Relaxed surfaces of LaScSe3 (Pnma)

Miller indices refer to the conventional cell with roughly a = 8.3 Å, b = 4.1 Å, c = 13.9 Å. A slab's termination, or an adsorbate's site, needn't be the most stable one. Unless it was free, the lattice is the bulk crystal's, which may come from another functional.

A (100) slab (8 La, 8 Sc and 24 Se atoms), relaxed in r2SCAN:
40
Lattice="4.1081 0 0 0 14.1306 0 0 0 32.9747" pbc="T T F"
Se 1.027 12.185 7.756
Se 3.081 7.511 9.032
Sc 3.081 13.217 9.175
La 1.027 9.66 9.254
Se 1.027 3.834 9.7
Se 1.027 0.41 10.414
Sc 1.027 6.197 10.585
Se 3.081 11.256 10.865
La 3.081 2.563 11.461
Se 1.027 8.657 12.083
Se 3.081 5.538 12.211
La 1.027 11.668 13.165
Se 3.081 13.989 13.483
Sc 3.081 7.77 13.552
Se 1.027 3.136 13.915
Se 3.081 10.076 14.894
Sc 1.027 0.806 15.095
Se 1.027 6.836 15.128
La 3.081 4.616 15.76
Se 1.027 12.541 16.293
Se 3.081 1.589 16.682
La 1.027 9.515 17.215
Se 3.081 7.295 17.847
Sc 3.081 13.324 17.88
Se 1.027 4.055 18.08
Se 3.081 10.994 19.059
Sc 1.027 6.36 19.423
Se 1.027 0.141 19.492
La 3.081 2.462 19.81
Se 1.027 8.592 20.764
Se 3.081 5.474 20.891
La 1.027 11.568 21.514
Se 1.027 2.874 22.11
Sc 3.081 7.934 22.389
Se 3.081 13.721 22.561
Se 3.081 10.297 23.274
La 3.081 4.471 23.721
Sc 1.027 0.914 23.8
Se 1.027 6.62 23.943
Se 3.081 1.945 25.219

A (101) slab (8 La, 8 Sc and 24 Se atoms), relaxed in r2SCAN with the first 20 atoms held:
40
Lattice="4.1081 0 0 0 16.4939 0 0 0 30.5842" pbc="T T F"
Se 3.081 10.022 12.332
Se 1.027 12.833 12.344
Sc 3.081 7.394 12.438
Se 3.081 4.751 12.619
Sc 3.081 14.371 13.203
La 3.081 1.736 13.407
Se 1.027 15.992 14.038
Se 1.027 7.373 14.262
La 1.027 10.725 14.64
Se 1.027 3.447 15.108
Se 3.081 13.047 15.476
La 3.081 5.769 15.944
Se 3.081 9.121 16.322
Se 3.081 0.502 16.547
La 1.027 14.758 17.177
Sc 1.027 2.123 17.381
Se 1.027 11.743 17.966
Sc 1.027 9.099 18.146
Se 3.081 3.661 18.24
Se 1.027 6.472 18.252
Se 1.027 16.055 7.852
Se 3.081 4.301 8.941
La 3.081 1.342 9.009
Se 3.081 12.315 9.03
Sc 1.027 14.244 9.719
La 1.027 10.526 10.292
Sc 1.027 4.673 10.634
Se 1.027 7.456 10.566
Se 3.081 15.522 10.856
Se 1.027 2.026 11.179
Se 3.081 14.468 19.405
Se 1.027 0.972 19.728
Se 3.081 9.038 20.018
Sc 3.081 11.821 19.951
La 3.081 5.968 20.292
Sc 3.081 2.25 20.865
Se 1.027 4.179 21.555
Se 1.027 12.193 21.643
La 1.027 15.152 21.576
Se 3.081 0.439 22.732

A (001) slab (4 La, 4 Sc and 12 Se atoms), relaxed in r2SCAN:
20
Lattice="4.1081 0 0 0 8.5073 0 0 0 28.801" pbc="T T F"
Se 3.081 3.031 7.82
La 1.027 4.798 8.886
Se 1.027 8.115 9.089
Sc 3.081 1.291 9.813
Se 1.027 2.763 11.029
Se 3.081 5.575 10.952
Sc 1.027 7.275 11.673
Se 3.081 0.289 12.401
La 3.081 3.474 13.319
Se 1.027 5.934 13.952
Se 1.027 1.68 14.849
La 3.081 7.728 15.482
Se 3.081 4.542 16.4
Sc 1.027 3.021 17.128
Se 3.081 1.321 17.849
Se 1.027 7.017 17.772
Sc 3.081 5.545 18.988
Se 1.027 3.861 19.712
La 1.027 0.545 19.915
Se 3.081 7.284 20.981
